Relaxed structures: amorphous La44Zr26Al24Hf6 oxide

A learned potential made each cell by melting and quenching, and DFT then relaxed it at 0 K.

A cell of the glass, with its volume free (Al9Hf2La17O63Zr10), relaxed in r2SCAN+rVV10:
101
Lattice="11.3786 0 0 0 11.3786 0 0 0 11.3786" pbc="T T T"
O 7.248 8.201 0.034
O 10.579 4.969 0.096
O 10.209 7.885 0.051
O 1.552 3.139 0.513
O 4.744 7.698 0.531
O 4.312 10.872 0.804
La 8.79 9.746 0.855
O 8.745 2.907 1.111
O 1.417 8.4 1.091
O 10.786 0.033 1.151
La 5.93 1.137 1.206
O 3.988 2.907 1.49
O 8.526 5.805 1.63
O 1.55 5.428 1.715
La 2.048 10.717 1.821
Zr 9.742 1.467 2.139
O 6.11 5.035 2.158
La 10.785 6.516 2.27
La 3.17 7.161 2.288
Hf 2.028 3.355 2.429
La 6.811 7.349 2.372
O 6.623 9.594 2.393
O 8.139 0.279 2.587
Al 4.952 3.816 2.623
O 11.31 2.536 2.677
Zr 7.941 4.204 2.748
O 9.619 8.457 2.81
O 6.292 2.697 3.05
O 2.333 1.533 3.226
O 3.076 9.263 3.202
O 3.667 4.548 3.626
Al 7.187 10.585 3.682
O 8.98 2.432 3.884
O 9.689 5.055 3.936
O 1.521 6.984 4.042
O 5.262 6.962 4.02
O 1.015 4.228 4.066
O 0.859 10.825 4.297
Al 9.452 8.659 4.513
Zr 10.694 3.318 4.586
Al 1.681 0.921 4.727
O 7.303 4.559 4.727
O 5.927 11.338 4.654
O 8.357 10.017 4.889
O 8.394 7.325 4.986
La 1.96 9.011 5.196
Zr 1.986 5.477 5.291
Zr 5.391 5.472 5.309
La 6.968 2.059 5.388
O 0.326 1.762 5.608
O 10.779 8.807 5.644
O 3.157 0.61 5.706
O 5.148 3.461 5.931
Zr 8.693 5.576 5.96
Al 4.745 11.172 5.977
O 3.704 6.113 6.2
La 10.189 11.159 6.34
O 9.984 4.01 6.42
O 2.151 3.71 6.587
O 4.584 9.541 6.661
O 6.728 5.924 6.8
O 1 6.368 6.8
O 8.489 1.237 7.037
Zr 3.698 2.44 6.991
La 7.35 8.396 6.961
O 5.413 1.008 7.11
O 1.634 9.455 7.499
O 9.075 6.746 7.678
O 8.961 9.712 7.743
La 11.058 8.048 7.946
La 0.151 2.794 7.964
O 0.064 0.446 8.395
O 2.63 1.344 8.381
La 2.75 5.713 8.365
Al 4.557 9.028 8.352
O 4.155 3.64 8.57
La 7.47 0.104 8.931
O 6.212 9.403 8.914
Zr 2.016 10.825 8.917
La 6.453 3.819 8.984
O 4.335 7.414 9.035
O 1.433 3.992 9.379
O 3.785 10.026 9.579
O 8.56 4.145 9.82
O 0.944 6.864 9.927
O 0.459 9.666 9.957
O 6.211 5.681 10.22
O 10.548 2.254 10.329
O 9.234 10.976 10.272
O 5.844 2.107 10.407
Hf 11.033 0.331 10.465
La 3.278 2.408 10.498
La 8.507 6.45 10.511
Al 4.727 6.522 10.573
O 1.737 0.405 10.793
O 3.325 5.475 10.807
Al 9.63 3.545 11.038
Al 0.512 8.243 10.995
Zr 1.222 5.04 11.12
Zr 5.397 9.535 11.107
O 6.818 10.911 11.2

A cell of the glass, with its volume free (Al9Hf2La17O63Zr10), relaxed in r2SCAN+rVV10:
101
Lattice="11.3751 0 0 0 11.3751 0 0 0 11.3751" pbc="T T T"
O 7.836 10.949 0.068
O 10.976 4.59 0.324
O 6.731 2.2 0.389
O 4.188 3.68 0.35
La 8.553 3.996 0.541
La 0.326 2.324 0.702
Al 8.743 7.897 0.745
O 1.364 7.901 0.879
O 9.905 9.202 0.989
O 9.022 6.268 1.335
O 4.185 6.452 1.357
Zr 0.413 9.782 1.452
Al 2.959 0.551 1.575
O 7.228 8.259 1.558
Zr 5.355 2.715 1.791
O 4.665 0.687 1.951
O 9.511 2.211 2.042
O 6.295 4.58 2.074
O 2.39 10.34 2.122
La 11.259 6.05 2.262
La 8.717 11.198 2.302
Al 4.685 5.294 2.547
O 2.057 1.701 2.576
O 11.049 11.19 2.719
O 0.266 3.64 2.908
O 3.876 3.793 2.933
La 2.912 7.907 2.928
O 0.452 8.472 3.182
La 7.455 6.634 3.324
O 1.932 5.817 3.47
O 6.703 10.674 3.462
Al 5.321 0.316 3.563
O 5.967 1.982 3.702
Hf 10.099 2.643 3.905
Zr 2.107 3.485 3.924
O 4.906 6.238 3.984
O 9.627 6.846 3.977
O 9.067 9.49 4.224
La 1.433 11.213 4.377
O 8.618 1.301 4.541
O 8.786 3.99 4.52
Al 10.566 8.395 4.456
Al 7.404 9.682 4.716
O 4.115 11.063 4.676
O 6.524 8.215 4.821
O 11.24 1.535 5.199
O 2.559 1.985 5.327
O 2.782 7.924 5.336
Zr 7.156 2.589 5.366
O 0.578 4.281 5.497
O 3.179 4.545 5.505
Al 4.753 5.27 5.458
O 11.273 9.776 5.499
O 6.146 4.278 5.644
O 11.372 7.18 5.644
Zr 1.803 6.085 5.723
La 9.711 11.289 6.217
La 9.836 5.456 6.272
O 7.398 10.478 6.284
Zr 3.787 0.765 6.434
La 4.886 8.4 6.364
O 5.826 1.354 6.604
O 4.846 6.271 6.891
O 2.029 11.121 6.925
O 8.112 3.035 7.112
La 0.959 2.471 7.212
O 7.913 6.59 7.212
La 0.651 8.626 7.436
O 4.535 10.497 7.597
O 1.584 6.312 7.65
Zr 6.438 11.162 7.971
O 10.515 1.156 8.104
O 10.654 3.963 8.089
La 6.464 4.944 8.123
O 9.794 9.649 8.068
O 3.269 1.684 8.291
O 10.364 6.975 8.349
Zr 8.611 8.018 8.446
O 6.826 9.237 8.599
Hf 9.218 2.687 8.783
O 7.788 0.993 9.085
O 4.491 4.255 9.248
La 2.995 10.81 9.5
La 0.393 5.49 9.592
O 1.44 9.014 9.594
O 8.156 4.167 9.696
O 1.525 3.327 9.846
O 5.491 0.068 9.957
Zr 3.364 2.748 10.001
O 5.859 6.594 10.066
La 9.887 10.983 10.077
O 2.575 6.387 10.309
O 8.469 8.018 10.409
Al 6.908 0.842 10.679
O 9.784 2.044 10.66
Zr 4.343 5.644 10.805
Al 2.312 8.053 10.782
La 6.123 8.938 10.914
O 3.787 9.002 10.884
O 2.881 1.132 11.269
O 0.394 11.22 11.342

A cell of the glass, with its volume free (Al9Hf3La17O65Zr10), relaxed in r2SCAN+rVV10:
104
Lattice="11.373 0 0 0 11.373 0 0 0 11.373" pbc="T T T"
O 6.364 9.152 0.084
La 7.702 1.735 0.206
O 0.111 7.606 0.169
O 6.27 3.644 0.302
O 1.258 5.029 0.529
O 8.129 7.064 0.568
Al 2.898 4.772 1.14
O 4.111 8.119 1.139
La 0.672 9.846 1.064
O 2.934 10.721 1.204
Zr 4.856 10.093 1.269
O 6.729 11.232 1.465
O 3.701 3.282 1.635
La 8.218 9.164 1.65
Al 5.371 3.792 1.778
O 10.301 4.501 1.757
Hf 0.186 6.385 1.79
O 5.522 5.571 2.082
O 8.76 1.223 2.349
La 8.12 5.452 2.288
O 0.469 0.376 2.433
O 2.935 5.959 2.452
Al 4.481 7.065 2.555
O 10.235 9.688 2.609
O 9.857 7.015 2.716
O 0.944 8.072 2.69
La 2.756 1.001 2.802
O 6.111 8.132 2.758
O 6.342 2.826 2.924
O 4.975 11.19 3.235
Zr 6.873 0.735 3.355
Hf 10.12 0.215 3.49
O 1.446 2.851 3.543
Zr 10.974 3.761 3.638
O 0.648 5.587 3.655
Al 2.265 6.286 4.119
Zr 10.806 8.292 4.142
O 8.171 10.815 4.142
O 3.779 7.47 4.189
O 9.173 4.543 4.364
Al 6.721 7.811 4.364
O 10.347 1.938 4.496
O 6.907 6.021 4.547
O 8.485 8.067 4.582
O 2.636 10.391 4.695
O 3.831 2.055 4.954
Al 2.868 8.707 5.081
La 5.939 3.572 5.193
O 1.428 7.667 5.217
O 10.639 10.149 5.15
O 2.789 5.035 5.363
O 6.489 1.232 5.491
Zr 2.075 2.894 5.465
Hf 8.768 6.103 5.628
O 0.283 3.953 5.668
O 6.15 8.762 5.7
La 4.555 11.206 5.872
O 10.37 7.291 5.968
La 8.31 9.78 6.383
O 1.245 1.316 6.518
La 9.993 2.641 6.655
O 3.522 8.928 6.719
O 7.601 3.215 6.84
O 5.139 4.765 7.002
Al 3.438 4.916 7.005
La 0.521 5.883 7.039
La 0.64 10.224 7.083
O 9.598 4.95 7.186
O 7.582 6.429 7.169
La 5.454 7.257 7.425
O 8.962 0.661 7.544
O 2.698 3.407 7.481
O 6.311 10.745 7.608
Zr 7.028 1.409 7.852
O 2.941 6.191 8.043
O 10.008 9.579 8.203
O 3.111 11.108 8.292
O 5.055 1.608 8.415
Zr 7.813 4.75 8.429
Al 3.219 9.335 8.401
Zr 1.561 1.872 8.487
O 0.131 3.182 8.589
O 0.311 0.312 8.932
O 1.635 8.81 8.859
O 7.393 8.384 9.005
O 7.21 2.91 9.293
O 6.136 5.623 9.275
O 0.138 6.11 9.262
O 4.57 8.622 9.263
Al 3.998 0.678 9.498
Zr 9.758 11.3 9.52
Zr 6.33 9.938 9.566
La 4.837 3.702 9.707
O 7.627 0.179 9.753
La 9.658 7.677 9.853
O 2.912 1.963 10.01
O 8.965 5.194 9.977
La 2.094 6.893 10.18
O 9.799 1.721 10.589
La 10.784 3.998 10.62
O 4.873 11.147 10.68
O 9.776 9.931 11.038
O 3.79 5.361 11.077
La 5.896 6.885 11.18

A cell of the glass, with its volume free (Al10Hf2La16O63Zr10), relaxed in r2SCAN+rVV10:
101
Lattice="11.2316 0 0 0 11.2316 0 0 0 11.2316" pbc="T T T"
Al 8.071 2.46 0.021
La 0.706 1.424 0.123
O 1.548 7.254 0.715
Zr 8.555 7.905 0.749
O 10.458 5.1 0.799
O 3.258 1.559 0.993
O 1.924 10.041 0.955
O 7.925 6.054 1.094
Zr 3.187 3.601 1.176
La 3.667 8.069 1.332
O 3.713 5.574 1.359
O 10.475 8.237 1.355
O 8.471 3.191 1.623
O 8.989 0.404 1.736
Al 9.044 4.858 1.796
La 6.527 10.627 1.853
O 1.392 3.746 2.058
O 5.678 6.976 2.238
La 0.588 6.105 2.439
O 8.057 8.926 2.436
O 0.538 1.091 2.49
O 4.727 3.616 2.639
La 10.387 10.087 2.874
O 4.406 9.733 2.991
La 2.623 11.186 2.965
O 6.792 1.409 3.104
Hf 8.885 1.757 3.276
Al 0.936 2.685 3.417
O 9.452 5.591 3.364
Zr 4.654 5.689 3.359
O 2.777 6.574 3.714
O 2.574 2.02 3.907
O 10.471 2.935 3.869
Zr 6.036 2.978 4.077
O 6.468 4.934 4.147
La 7.628 7.12 4.075
O 1.215 9.412 4.245
O 9.329 0.257 4.486
O 9.714 8.699 4.669
O 1.422 4.053 4.844
O 5.276 7.118 4.911
O 7.964 2.857 4.978
O 0.491 6.408 5.13
Al 2.24 5.656 5.211
O 3.856 4.59 5.293
La 3.786 8.799 5.293
O 5.016 2.113 5.608
O 6.105 10.042 5.648
Hf 3.028 2.733 5.66
La 10.342 4.421 5.673
Zr 0.192 8.291 5.663
O 3.371 11.192 6.176
La 8.52 10.284 6.264
O 7.755 6.976 6.429
O 1.362 1.906 6.532
O 2.877 6.706 6.484
Zr 5.332 0.257 6.65
Al 7.732 2.649 6.722
La 5.4 5.966 6.93
O 1.684 8.928 7
O 7.209 1.04 7.102
O 10.083 8.52 7.257
O 9.327 2.924 7.412
O 6.837 3.985 7.457
O 0.67 4.556 7.589
La 1.454 11.07 7.826
Al 1.361 3.018 7.881
O 4.58 8.275 7.888
O 9.936 0.155 7.981
O 3.149 3.121 8.018
Zr 8.637 7.451 8.17
Zr 2.642 7.503 8.361
O 9.273 5.49 8.487
O 7.501 9.201 8.469
Al 9.984 1.811 8.551
O 5.172 10.966 8.605
Al 7.72 4.705 8.813
O 3.668 5.788 8.924
O 0.4 2.143 9.015
O 6.873 6.291 9.065
O 0.83 7.135 9.282
Al 3.293 4.197 9.434
Zr 5.638 9.099 9.472
O 2.338 9.141 9.698
O 2.501 0.597 9.823
La 11.176 5.119 9.833
La 8.834 10.66 10.039
La 4.855 1.401 10.234
O 9.595 8.095 10.159
O 9.421 1.846 10.256
O 7.485 3.828 10.3
O 1.943 3.861 10.535
O 4.511 3.692 10.627
O 4.854 7.663 10.633
O 11.081 10.525 10.561
Zr 0.459 8.534 10.813
Al 2.879 10.415 10.761
O 7.207 9.217 11.133
O 4.606 10.289 11.126
O 6.936 1.086 11.186
La 5.813 5.658 11.196

A cell of the glass, with its volume free (Al9Hf2La17O63Zr10), relaxed in r2SCAN+rVV10:
101
Lattice="11.2949 0 0 0 11.2949 0 0 0 11.2949" pbc="T T T"
Hf 3.142 8.482 0.018
La 8.943 3.542 0.125
Zr 0.036 6.671 0.091
Al 1.587 11.023 0.103
La 8.606 9.136 0.237
O 7.631 0.067 0.346
O 2.143 3.837 0.452
Zr 6.3 6.215 0.514
O 0.022 10.588 0.78
O 10.785 2.607 1.157
O 1.826 7.457 1.334
O 2.83 10.403 1.301
O 4.395 2.242 1.412
Al 3.617 3.796 1.369
O 4.89 4.984 1.413
O 4.561 7.804 1.44
O 10.269 7.816 1.387
O 7.644 4.983 1.46
O 10.894 5.277 1.579
O 7.318 7.65 1.728
O 7.933 2.172 1.961
O 5.574 11.268 1.952
Al 7.291 0.513 2.132
Zr 0.822 3.723 2.144
La 10.553 0.815 2.45
Zr 3.518 0.785 2.693
O 1.72 1.698 2.67
La 0.582 8.939 2.665
O 8.473 10.502 2.724
O 2.768 4.241 2.869
La 8.965 6.363 2.854
La 6.314 3.474 3.08
La 3.374 6.49 3.15
La 5.785 9.099 3.058
O 6.873 0.995 4.083
O 4.358 2.047 4.102
O 0.331 3.947 4.078
O 6.948 5.45 4.095
O 9.944 8.315 4.054
O 0.465 10.776 4.086
Al 8.786 9.599 4.25
O 4.077 10.738 4.181
O 1.617 7.613 4.32
O 10.142 1.729 4.589
O 4.606 7.841 4.711
O 7.272 8.996 4.845
O 4.107 5.201 5.123
O 9.489 5.466 5.061
La 2.653 3.353 5.225
Zr 8.264 1.295 5.505
O 8.025 3.299 5.481
Zr 5.073 0.751 5.645
Al 7.812 5.05 5.551
La 2.877 9.26 5.646
O 9.227 10.695 5.588
Zr 10.374 3.581 5.656
La 11.06 7.177 5.87
Zr 0.004 0.119 5.962
O 1.714 1.127 6.116
Zr 5.006 6.505 6.365
O 0.646 9.453 6.535
O 0.796 3.973 6.63
O 6.848 0.614 6.749
O 4.343 2.233 6.766
O 6.865 5.531 6.919
O 4.164 10.777 6.947
O 10.005 1.79 7.004
O 3.344 7.557 7.155
La 7.602 9.562 7.208
O 9.398 8.004 7.366
O 9.683 4.63 7.514
O 4.322 5.282 7.901
O 0.79 6.51 7.919
O 6.024 7.984 7.865
La 2.667 0.739 8.22
O 0.193 0.077 8.264
La 5.645 3.45 8.458
Hf 0.182 4.621 8.479
Al 10.609 1.539 8.667
Zr 2.798 6.383 8.727
La 8.411 6.333 8.771
La 0.089 9.062 8.829
O 0.605 2.657 9.141
O 8.481 10.335 9.28
O 2.057 4.635 9.361
O 3.794 2.535 9.515
Al 5.522 8.22 9.524
O 6.554 1.517 9.619
O 9.339 1.711 9.843
Al 8.006 0.586 9.977
O 4.239 7.111 10.111
O 2.057 9.93 10.087
Al 2.142 2.969 10.192
O 6.931 4.959 10.189
O 10.39 5.159 10.17
O 1.625 7.433 10.182
O 10.026 7.753 10.169
O 4.813 9.625 10.308
O 6.975 7.691 10.395
O 2.131 1.232 10.776
La 4.965 0.581 10.976

A cell of the glass, with its volume free (Al9Hf2La17O63Zr10), relaxed in r2SCAN+rVV10:
101
Lattice="11.3198 0 0 0 11.3198 0 0 0 11.3198" pbc="T T T"
O 7.355 4.464 0.088
O 7.063 9.815 0.154
O 3.29 5.25 0.254
O 9.178 6.734 0.317
Zr 1.559 9.723 0.278
La 4.939 11.301 0.41
La 9.639 9.033 0.534
La 1.063 6.157 0.67
O 7.301 1.408 0.754
O 2.404 8.051 1.044
La 0.548 1.457 1.136
Al 8.059 5.676 1.146
Zr 3.723 3.539 1.171
O 2.712 11.109 1.337
O 6.628 6.758 1.39
O 0.17 10.129 1.764
Zr 6.598 8.786 1.928
O 4.715 1.737 2.004
O 5.331 4.178 2.402
O 8.433 9.725 2.422
Zr 7.876 0.412 2.551
Al 3.052 7.9 2.646
O 9.88 1.004 2.659
O 2.407 3.193 2.727
O 8.815 5.217 2.671
O 4.693 8.439 2.651
O 5.999 10.747 2.684
O 10.652 7.686 2.843
O 0.321 5.023 2.953
O 3.02 6.184 3.121
Al 5.716 2.639 3.154
Al 0.26 9.149 3.176
Al 10.259 6.044 3.272
O 7.374 2.223 3.511
La 3.133 0.842 3.595
O 1.937 8.88 3.596
La 5.409 6.172 3.66
O 7.02 7.986 3.862
Al 10.624 0.457 4.178
Zr 1.927 4.677 4.168
O 0.978 0.974 4.285
O 10.732 10.024 4.417
O 4.916 2.29 4.688
La 8.747 3.736 4.678
O 8.002 10.972 4.708
O 9.862 5.965 5.01
La 8.964 8.602 5.028
La 5.726 9.765 5.035
O 6.75 4.845 5.181
O 1.311 6.344 5.45
O 9.966 1.489 5.485
O 4.432 7.836 5.495
O 3.641 10.952 5.575
O 1.506 3.37 5.67
O 4.039 4.883 5.727
La 2.298 8.898 5.891
Hf 5.438 3.53 6.206
Al 11.053 6.364 6.27
Zr 8.15 0.728 6.391
Zr 0.837 1.466 6.557
O 7.591 2.715 6.647
O 7.234 8.691 6.629
O 6.219 0.174 6.829
O 0.832 10.767 6.757
O 10.411 7.856 6.939
La 5.983 6.734 7.008
Zr 4.295 0.335 7.453
La 2.447 5.47 7.462
O 0.013 5.267 7.585
O 4.648 2.458 7.691
O 4.515 9.548 7.782
O 2.451 1.282 7.852
O 8.897 11.108 7.921
O 6.25 4.584 7.956
O 1.897 7.89 7.963
O 10.929 1.951 8.083
Al 7.614 3.537 8.275
La 0.029 9.539 8.547
O 9.146 4.263 8.643
O 4.188 6.608 8.654
O 1.978 3.745 8.944
La 7.05 9.474 8.981
Zr 11.194 3.778 9.091
O 7.065 7.135 9.096
Hf 3.528 8.535 9.119
La 9.453 6.582 9.289
Zr 3.397 2.367 9.449
O 4.443 0.511 9.524
O 7.433 2.3 9.502
O 9.212 8.991 9.555
O 2.251 9.955 9.742
La 9.423 1.017 9.875
O 11.255 5.362 10.297
La 5.456 6.089 10.597
O 4.827 8.507 10.612
O 10.779 2.602 10.819
O 5.033 3.078 10.789
O 0.307 8.195 10.814
O 11.181 11.063 10.764
Al 6.806 2.83 11.069
O 2.55 2.258 11.312
